Relaxed structures from a DFT study of one Ni atom on free-standing monolayer 1T-PtSe2 with one Se vacancy in the upper face

They can include metastable forms and reference structures, such as a clean host or a free molecule. Learned potentials proposed many of the starting structures, and made any amorphous part.

A slab (NiPt16Se31), relaxed in r2SCAN+rVV10:
48
Lattice="14.737 0 0 -7.3685 12.7626 0 0 0 17" pbc="T T F"
Se -0.001 2.154 7.097
Se 3.89 2.248 7.121
Se 10.844 2.25 7.121
Se 7.368 8.27 7.121
Se -5.506 11.689 7.096
Se 5.504 11.689 7.096
Se 7.369 2.145 7.215
Se -1.85 5.326 7.225
Se 1.847 5.327 7.224
Se 5.54 5.313 7.215
Se 9.197 5.312 7.216
Se -3.683 8.502 7.225
Se 0 8.511 7.22
Se 3.681 8.502 7.225
Se -1.834 11.703 7.224
Se 1.832 11.704 7.225
Ni -0.002 0.002 8.349
Pt 2.004 1.16 8.385
Pt 12.731 1.16 8.383
Pt 7.367 10.449 8.383
Pt -0.001 4.241 8.53
Pt -3.699 10.646 8.53
Pt 3.697 10.645 8.531
Pt 5.553 1.072 8.55
Pt 9.183 1.072 8.552
Pt 3.703 4.277 8.55
Pt 7.368 4.256 8.552
Pt 11.033 4.277 8.552
Pt -1.841 7.448 8.553
Pt 1.84 7.448 8.554
Pt 5.517 7.421 8.552
Pt 9.218 7.421 8.552
Pt -0.001 10.636 8.554
Se 3.654 0.037 9.81
Se 11.082 0.037 9.81
Se 12.879 3.149 9.81
Se 1.857 3.15 9.81
Se 5.571 9.583 9.811
Se 9.164 9.583 9.81
Se 5.534 3.197 9.886
Se 9.202 3.198 9.888
Se -3.667 6.394 9.904
Se -0.001 6.368 9.876
Se 3.666 6.393 9.903
Se 7.368 6.374 9.888
Se -1.856 9.582 9.876
Se 1.854 9.582 9.877
Se -0.001 12.745 9.903

A slab (NiPt16Se31), relaxed in r2SCAN+rVV10:
48
Lattice="14.737 0 0 -7.3685 12.7626 0 0 0 17" pbc="T T F"
Ni 7.405 10.24 6.782
Se 7.333 8 7.103
Se 7.365 2.112 7.545
Se 0.011 2.165 7.523
Se 3.739 2.186 7.547
Se 11.01 2.16 7.518
Se -1.851 5.332 7.537
Se 5.5 5.255 7.528
Se 9.223 5.263 7.511
Se -3.694 8.54 7.497
Se -0.005 8.521 7.538
Se 3.678 8.517 7.509
Se 1.854 11.703 7.538
Se 5.585 11.682 7.536
Se 1.847 5.333 7.561
Se -5.597 11.747 7.606
Se -1.859 11.715 7.552
Pt 1.813 1.128 8.833
Pt 12.94 1.092 8.782
Pt 5.532 7.436 8.786
Pt 9.183 7.446 8.763
Pt -1.86 7.468 8.85
Pt 3.712 10.625 8.843
Pt 5.5 1.067 8.893
Pt 9.244 1.057 8.876
Pt 7.369 4.238 8.858
Pt 11.061 4.245 8.873
Pt -0.007 4.284 8.867
Pt 3.674 4.262 8.907
Pt 1.841 7.466 8.868
Pt -3.712 10.641 8.862
Pt -0.001 10.649 8.867
Pt 7.365 10.857 9.144
Se 7.367 6.395 10.122
Se 3.611 0.017 10.196
Se 7.375 0.008 10.194
Se 11.143 0.004 10.164
Se -1.811 3.144 10.172
Se 1.797 3.181 10.211
Se 5.531 3.197 10.218
Se 9.216 3.187 10.198
Se -0.017 6.414 10.193
Se 3.711 6.437 10.19
Se 11.006 6.427 10.156
Se -1.871 9.597 10.172
Se 1.867 9.603 10.174
Se 5.561 9.577 10.182
Se 9.165 9.565 10.158

A slab (NiPt16Se31, net moment 2 μB), relaxed in r2SCAN+rVV10:
48
Lattice="14.737 0 0 -7.3685 12.7626 0 0 0 17" pbc="T T F"
Se -0.003 2.133 7.121
Se -5.524 11.698 7.119
Se 5.52 11.698 7.12
Se 7.367 2.13 7.236
Se 3.749 2.167 7.17
Se 10.983 2.167 7.169
Se -1.854 5.315 7.196
Se 1.849 5.315 7.196
Se 5.526 5.318 7.237
Se 9.207 5.319 7.237
Se 7.366 8.432 7.17
Se -3.694 8.503 7.195
Se -0.003 8.51 7.192
Se 3.689 8.502 7.195
Se -1.842 11.711 7.195
Se 1.838 11.71 7.195
Pt 1.808 1.047 8.422
Pt 12.924 1.046 8.423
Pt 7.366 10.673 8.421
Pt 5.511 1.063 8.544
Pt 9.223 1.063 8.544
Pt -0.003 4.245 8.493
Pt 3.674 4.244 8.545
Pt 11.058 4.244 8.544
Pt -1.847 7.444 8.519
Pt 1.842 7.444 8.519
Pt 5.53 7.458 8.545
Pt 9.203 7.459 8.545
Pt -3.695 10.642 8.492
Pt -0.002 10.64 8.519
Pt 3.691 10.642 8.492
Pt 7.367 4.255 8.559
Ni 14.735 0 9.623
Se -1.805 3.127 9.816
Se 1.8 3.126 9.817
Se -0.002 6.371 9.838
Se -5.564 9.641 9.815
Se -1.854 9.579 9.837
Se 1.85 9.579 9.837
Se 5.56 9.64 9.816
Se -3.762 12.761 9.815
Se 3.758 12.76 9.816
Se 5.516 3.186 9.881
Se 9.218 3.186 9.88
Se -3.679 6.386 9.865
Se 3.674 6.387 9.865
Se 7.366 6.393 9.881
Se -0.001 12.755 9.865

A slab (NiPt16Se31, net moment 2 μB), relaxed in r2SCAN+rVV10:
48
Lattice="14.737 0 0 -7.3685 12.7626 0 0 0 17" pbc="T T F"
Se -0.002 2.154 7.099
Se 3.89 2.248 7.116
Se 10.843 2.248 7.116
Se 7.366 8.269 7.116
Se -5.507 11.687 7.099
Se 5.503 11.687 7.099
Se 7.367 2.144 7.211
Se -1.85 5.326 7.223
Se 1.846 5.326 7.223
Se 5.538 5.311 7.212
Se 9.195 5.311 7.211
Se -3.683 8.5 7.223
Se -0.002 8.51 7.22
Se 3.679 8.501 7.223
Se -1.835 11.702 7.223
Se 1.831 11.702 7.223
Ni 14.735 0.001 8.357
Pt 2.004 1.16 8.387
Pt 12.729 1.16 8.387
Pt 7.367 10.446 8.387
Pt 5.551 1.071 8.548
Pt 9.182 1.071 8.548
Pt -0.002 4.241 8.531
Pt 3.701 4.275 8.548
Pt 7.366 4.255 8.549
Pt 11.032 4.275 8.548
Pt 5.517 7.419 8.548
Pt 9.216 7.419 8.548
Pt -3.699 10.644 8.53
Pt 3.695 10.644 8.53
Pt -1.843 7.447 8.553
Pt 1.838 7.447 8.553
Pt -0.002 10.635 8.553
Se 3.654 0.036 9.81
Se 11.079 0.036 9.811
Se 1.856 3.151 9.811
Se 12.877 3.15 9.811
Se 5.568 9.58 9.81
Se 9.165 9.579 9.811
Se 5.532 3.196 9.884
Se 9.2 3.196 9.883
Se -3.669 6.392 9.901
Se -0.002 6.368 9.876
Se 3.665 6.392 9.901
Se 7.366 6.373 9.884
Se -1.857 9.58 9.876
Se 1.853 9.58 9.876
Se -0.002 12.745 9.9
